Relaxed point defects in Be3N2 (P63/mmc)

Each is one defect in a periodic cell, named by the atoms that it adds and removes. Nearby atoms may have rearranged, and its site needn't be the most stable one. Unless it was free, the lattice is the bulk crystal's, which may come from another functional.

Li in place of one Be atom (Be71LiN48, charge -1), loosely relaxed in r2SCAN:
120
Lattice="0 0 9.7274 8.509 4.9127 0 0 9.8254 0" pbc="T T T"
N 8.508 4.912 0.013
N 4.252 7.368 0
N 8.507 9.824 0
Be 2.822 1.631 0.762
Be 1.415 4.1 0.76
Be 4.247 4.09 0.761
Be 7.083 4.09 0.814
Be 2.839 6.548 0.761
Be 5.683 6.543 0.762
Be 8.506 6.555 0.814
Be 1.419 9.003 0.815
Be 4.256 9.002 0.76
Be 7.088 9.012 0.762
Be 5.664 11.461 0.761
Be 8.505 11.476 0.763
N 2.833 1.638 2.431
Be 1.42 2.492 2.431
Be 4.249 2.454 2.43
N 6.963 4.02 2.432
N 1.423 4.125 2.43
N 4.219 4.088 2.431
Be 2.832 4.913 2.431
Be 5.64 4.896 2.426
Li 8.508 4.915 2.432
N 2.853 6.527 2.431
N 5.672 6.548 2.431
N 8.508 6.701 2.431
Be 1.443 7.352 2.431
Be 4.258 7.363 2.432
Be 7.085 7.401 2.434
N 1.546 8.935 2.431
N 4.282 8.997 2.431
N 7.078 9.034 2.432
Be 2.866 9.813 2.432
Be 5.67 9.823 2.431
Be 8.505 9.833 2.431
N 5.65 11.437 2.432
N 8.508 11.465 2.432
Be 7.061 12.262 2.434
Be 7.082 4.091 4.049
Be 8.506 6.556 4.048
Be 1.422 9.002 4.048
Be 2.824 1.631 4.1
Be 1.415 4.101 4.1
Be 4.247 4.09 4.101
Be 2.84 6.548 4.101
Be 5.682 6.541 4.1
Be 4.257 9.002 4.101
Be 7.089 9.015 4.102
Be 5.663 11.46 4.102
Be 8.507 11.476 4.1
N 0.002 9.825 4.845
N 1.422 2.464 4.867
N 4.253 2.456 4.863
N 2.833 4.913 4.871
N 5.661 4.915 4.871
N 1.42 7.359 4.871
N 4.253 7.37 4.863
N 7.082 7.378 4.868
N 2.846 9.827 4.87
N 5.67 9.825 4.872
N 8.508 9.824 4.863
N 7.086 12.271 4.87
Be 1.406 0.813 5.612
Be 0 3.264 5.62
Be 2.833 3.272 5.625
Be 5.681 3.281 5.62
Be 1.415 5.733 5.625
Be 4.255 5.732 5.624
Be 7.104 5.723 5.61
Be 2.826 8.194 5.62
Be 5.673 8.184 5.625
Be 4.25 10.645 5.626
Be 7.091 10.647 5.625
Be 8.507 13.115 5.612
N 1.415 0.817 7.295
Be 1.417 2.453 7.296
Be 4.256 2.458 7.295
N 2.837 3.275 7.295
N 5.673 3.276 7.295
Be 2.835 4.912 7.296
Be 5.674 4.915 7.293
Be 8.508 4.913 7.296
N 1.416 5.73 7.295
N 4.253 5.733 7.294
N 7.092 5.73 7.294
Be 1.413 7.37 7.293
Be 4.25 7.371 7.296
Be 7.089 7.365 7.295
N 2.833 8.188 7.295
N 5.67 8.188 7.295
N 8.507 8.187 7.294
Be 2.832 9.828 7.296
Be 5.671 9.825 7.295
Be 8.508 9.822 7.295
N 4.254 10.646 7.295
N 7.091 10.643 7.295
Be 7.093 12.283 7.299
N 8.508 13.103 7.294
Be 1.406 0.812 8.978
Be 2.833 3.273 8.965
Be 5.681 3.281 8.97
Be 1.415 5.735 8.965
Be 4.257 5.733 8.964
Be 7.102 5.726 8.977
Be 0 8.201 8.977
Be 2.826 8.194 8.969
Be 5.673 8.185 8.965
Be 8.508 8.178 8.969
Be 4.25 10.644 8.966
Be 7.091 10.646 8.965
N 1.422 2.464 9.721
N 4.253 2.457 9.726
N 2.835 4.913 9.718
N 5.661 4.915 9.719
N 1.419 7.36 9.721
N 7.083 7.377 9.72
N 2.843 9.827 9.722
N 5.67 9.825 9.72
N 7.086 12.273 9.719

Li in place of one Be atom (Be71LiN48, charge +1), loosely relaxed in r2SCAN:
120
Lattice="0 0 9.7274 8.509 4.9127 0 0 9.8254 0" pbc="T T T"
N 4.228 2.474 0.023
N 2.811 4.876 0.002
N 1.386 7.382 0.02
N 4.217 7.352 0.003
N 5.672 9.862 0.003
N 7.114 12.314 0.002
Be 6.856 3.995 0.848
Be 4.264 4.122 0.809
Be 1.384 4.342 0.845
Be 2.841 6.582 0.767
Be 5.687 6.603 0.762
Be 4.242 9.012 0.76
Be 7.051 8.964 0.761
Be 1.449 9.124 0.755
Be 2.755 11.377 0.755
Be 5.653 11.442 0.767
Be 8.488 11.443 0.807
Li 8.187 6.728 0.974
Be 0.004 0.059 2.45
N 2.817 1.635 2.425
Be 1.366 2.42 2.441
Be 4.232 2.452 2.353
N 1.41 4.09 2.431
N 7.088 4.1 2.432
N 2.823 6.552 2.431
N 5.672 6.561 2.445
Be 1.408 7.389 2.358
Be 4.252 7.369 2.428
N 1.41 9.023 2.425
N 4.253 9.006 2.431
N 7.081 8.999 2.444
Be 5.67 9.825 2.425
N 5.664 11.471 2.431
N 4.252 4.094 2.452
Be 2.839 4.913 2.489
Be 2.839 9.823 2.492
Be 8.484 9.819 2.548
N 8.506 11.462 2.452
Be 7.092 12.277 2.494
Be 5.664 4.936 2.555
N 8.501 6.553 2.665
Be 7.101 7.362 2.735
Be 2.839 1.658 4.095
Be 1.412 4.052 4.11
Be 4.24 4.059 4.114
Be 7.123 4.116 4.111
Be 2.823 6.55 4.099
Be 0.022 6.576 4.114
Be 5.628 6.55 4.117
Be 1.401 8.992 4.095
Be 4.266 8.998 4.092
Be 7.067 9.043 4.116
Be 5.665 11.471 4.099
Be 0.022 1.624 4.219
N 5.674 4.914 4.826
N 7.062 7.384 4.847
N 2.853 9.814 4.849
N 8.507 9.821 4.827
N 1.437 2.465 4.912
N 4.256 2.458 4.906
N 2.833 4.902 4.866
N 1.416 7.364 4.903
N 4.247 7.356 4.86
N 0.001 9.802 4.91
N 5.679 9.836 4.86
N 7.097 12.287 4.866
Be 2.806 3.264 5.633
Be 5.694 3.31 5.609
Be 1.397 5.695 5.609
Be 4.271 5.711 5.621
Be 2.855 8.157 5.59
Be 5.688 8.177 5.624
Be 1.443 10.628 5.595
Be 4.289 10.64 5.59
Be 7.116 10.638 5.621
Be 8.504 13.132 5.634
Be 7.076 5.742 5.655
Be 8.488 8.194 5.655
Be 2.886 9.795 7.1
Be 4.272 12.265 7.145
Be 2.841 4.921 7.23
Be 1.439 7.359 7.154
Be 4.256 7.36 7.232
Be 5.681 9.825 7.23
N 1.476 10.61 7.198
Be 7.085 12.271 7.233
Be 1.423 2.426 7.295
N 0.004 3.254 7.308
N 2.853 3.275 7.305
N 1.422 5.722 7.274
N 4.268 5.722 7.293
N 7.108 5.735 7.308
N 0.008 8.172 7.307
N 2.846 8.17 7.258
N 5.647 8.201 7.262
Be 0.028 9.835 7.308
N 4.274 10.642 7.257
N 7.105 10.634 7.293
N 5.681 13.099 7.274
Be 0.01 4.885 7.374
Be 5.699 4.914 7.375
Be 7.06 7.385 7.42
Be 1.642 10.516 8.776
Be 3.099 3.389 8.882
Be 1.434 5.731 8.922
Be 0.03 7.903 8.885
Be 2.85 8.186 8.933
Be 5.618 8.217 8.924
Be 4.264 10.632 8.933
Be 5.674 13.081 8.92
Be 4.274 5.768 8.959
Be 7.168 5.822 8.975
Be 8.47 8.062 8.975
Be 7.07 10.603 8.959
N 6.944 7.449 9.576
N 0.263 0.391 9.667
N 1.201 2.031 9.673
N 0.029 4.893 9.708
N 5.7 4.896 9.707
N 2.901 9.789 9.699
